Relaxed structures: P-62m TaN(10-10) on P63/mmc AlTi4N3(0001)

1 cell of TaN(10-10) on 2 of AlTi4N3(0001), with [0001] along [11-20]; the film is strained by +2.5% and −0.7% in the plane and −0.3% along its normal. The learned potential PET-MAD placed the film on the substrate, for up to three pairs of terminations. DFT then relaxed up to 6 Å on each side of the interface, with the rest of the substrate held and the rest of the film rigid, and the same atoms of each slab alone.

The interface (2 Al, 15 N, 9 Ta and 8 Ti atoms), relaxed in r2SCAN+rVV10:
34
Lattice="2.9785 0 0 0 5.1589 0 0 0 38.4" pbc="T T F"
Al 1.485 0.855 7.435
Al 2.974 3.435 7.435
Ti 1.485 2.578 9.656
Ti 2.974 5.157 9.656
N 2.975 1.719 10.809
N 1.486 4.298 10.809
Ti 1.482 0.859 12.005
Ti 2.972 3.438 12.005
N 2.973 0.004 13.241
N 1.483 2.575 13.235
Ti 2.973 1.763 14.503
Ti 1.483 4.277 14.479
N 1.484 0.91 15.667
N 2.973 3.391 15.754
Ti 2.973 5.13 16.684
Ti 1.484 2.533 17.114
N 2.973 1.457 18.299
Ta 1.484 0.027 18.991
Ta 2.973 2.59 20.111
N 2.973 4.613 20.395
Ta 1.484 0.071 21.83
N 2.973 1.674 21.98
N 2.973 4.217 23.031
Ta 1.483 2.652 23.253
Ta 2.974 0.085 24.76
N 2.972 2.097 24.762
Ta 1.482 2.662 26.262
N 2.972 4.231 26.505
N 2.973 1.664 27.523
Ta 1.482 0.08 27.73
N 2.972 4.681 29.23
Ta 2.974 2.669 29.308
Ta 1.484 0.3 30.574
N 2.974 1.572 30.98

The strained slab of P-62m TaN(10-10) alone (9 N and 9 Ta atoms), relaxed in r2SCAN+rVV10:
18
Lattice="2.9785 0 0 0 5.1589 0 0 0 25.6" pbc="T T F"
N 2.97 1.365 6.506
Ta 1.481 0.231 7.022
Ta 2.97 2.609 8.212
N 2.97 4.62 8.411
Ta 1.481 0.051 9.858
N 2.97 1.671 10.037
N 2.97 4.205 11.066
Ta 1.481 2.643 11.306
Ta 2.971 0.079 12.803
N 2.97 2.09 12.806
Ta 1.48 2.656 14.306
N 2.969 4.224 14.548
N 2.97 1.657 15.566
Ta 1.48 0.074 15.774
N 2.969 4.674 17.274
Ta 2.971 2.662 17.352
Ta 1.482 0.293 18.618
N 2.972 1.566 19.023

The interface (2 Al, 15 N, 9 Ta and 8 Ti atoms), relaxed in r2SCAN+rVV10:
34
Lattice="2.9785 0 0 0 5.1589 0 0 0 35.84" pbc="T T F"
Al 1.485 0.855 6.509
Al 2.974 3.435 6.509
Ti 1.485 2.578 8.73
Ti 2.974 5.157 8.73
N 2.975 1.719 9.883
N 1.486 4.298 9.883
Ti 1.482 0.859 11.079
Ti 2.972 3.438 11.079
N 1.483 2.579 12.328
N 2.973 5.158 12.328
Ti 2.973 1.718 13.582
Ti 1.484 4.283 13.587
N 1.484 0.829 14.745
N 2.973 3.454 14.801
Ti 2.973 0.084 15.963
Ti 1.483 2.582 15.967
N 1.485 0.985 17.516
Ta 1.486 4.175 18.088
Ta 2.975 1.468 19.128
N 1.486 2.932 19.666
N 1.486 0.42 20.427
Ta 2.975 4.01 20.807
Ta 1.486 1.444 22.216
N 1.486 3.483 22.283
Ta 2.975 4.055 23.741
N 1.486 0.476 24.014
N 1.487 3.055 24.969
Ta 2.975 1.485 25.245
Ta 1.487 4.065 26.716
N 1.486 0.941 26.752
Ta 2.978 1.541 28.232
N 1.487 3.106 28.586
N 1.488 0.564 29.52
Ta 2.973 4.299 29.472

The strained slab of P-62m TaN(10-10) alone (9 N and 9 Ta atoms), relaxed in r2SCAN+rVV10:
18
Lattice="2.9785 0 0 0 5.1589 0 0 0 25.6" pbc="T T F"
Ta 1.479 4.33 6.973
N 1.479 1.081 7.053
Ta 2.968 1.639 8.408
N 1.479 3.272 8.672
N 1.479 0.662 9.705
Ta 2.968 4.261 9.933
Ta 1.479 1.676 11.44
N 1.479 3.703 11.43
Ta 2.968 4.246 12.92
N 1.478 0.667 13.193
N 1.479 3.246 14.147
Ta 2.968 1.676 14.424
N 1.478 1.132 15.93
Ta 1.48 4.256 15.895
Ta 2.97 1.733 17.41
N 1.479 3.297 17.764
N 1.481 0.755 18.698
Ta 2.965 4.491 18.651

The interface (2 Al, 15 N, 9 Ta and 8 Ti atoms), relaxed in r2SCAN+rVV10:
34
Lattice="2.9785 0 0 0 5.1589 0 0 0 38.4" pbc="T T F"
Al 1.485 0.855 7.46
Al 2.974 3.435 7.46
Ti 1.485 2.578 9.681
Ti 2.974 5.157 9.681
N 2.975 1.719 10.834
N 1.486 4.298 10.834
Ti 1.482 0.859 12.029
Ti 2.972 3.438 12.029
N 2.973 0.008 13.259
N 1.484 2.581 13.267
Ti 2.973 1.708 14.525
Ti 1.484 4.347 14.532
N 2.974 3.491 15.693
N 1.484 0.816 15.784
Ti 1.484 2.614 16.726
Ti 2.975 5.146 17.06
Ta 1.488 3.559 19.156
N 2.977 5.095 19.157
N 2.977 2.469 20.223
Ta 1.488 0.934 20.41
N 2.977 0.336 21.926
Ta 2.977 3.47 21.984
Ta 1.488 0.879 23.423
N 2.977 2.439 23.723
N 2.978 5.03 24.662
Ta 1.488 3.452 24.933
Ta 0.001 0.891 26.415
N 2.978 2.903 26.44
Ta 1.489 3.473 27.922
N 2.978 5.048 28.147
N 0.001 2.497 29.228
Ta 1.491 0.841 29.45
N 2.977 0.215 30.792
Ta 0.01 3.496 30.945

The strained slab of P-62m TaN(10-10) alone (9 N and 9 Ta atoms), relaxed in r2SCAN+rVV10:
18
Lattice="2.9785 0 0 0 5.1589 0 0 0 25.6" pbc="T T F"
Ta 1.489 3.576 6.916
N 0.001 5.007 7.027
N 0.001 2.415 7.867
Ta 1.49 0.884 8.235
N 0.001 0.316 9.719
Ta 0.001 3.446 9.683
Ta 1.49 0.881 11.209
N 0 2.45 11.456
N 0.001 5.032 12.418
Ta 1.489 3.453 12.688
Ta 0.003 0.892 14.17
N 0.001 2.904 14.196
Ta 1.49 3.474 15.678
N 0.001 5.048 15.903
N 0.003 2.498 16.984
Ta 1.492 0.842 17.206
N 0.001 0.216 18.547
Ta 0.011 3.497 18.701
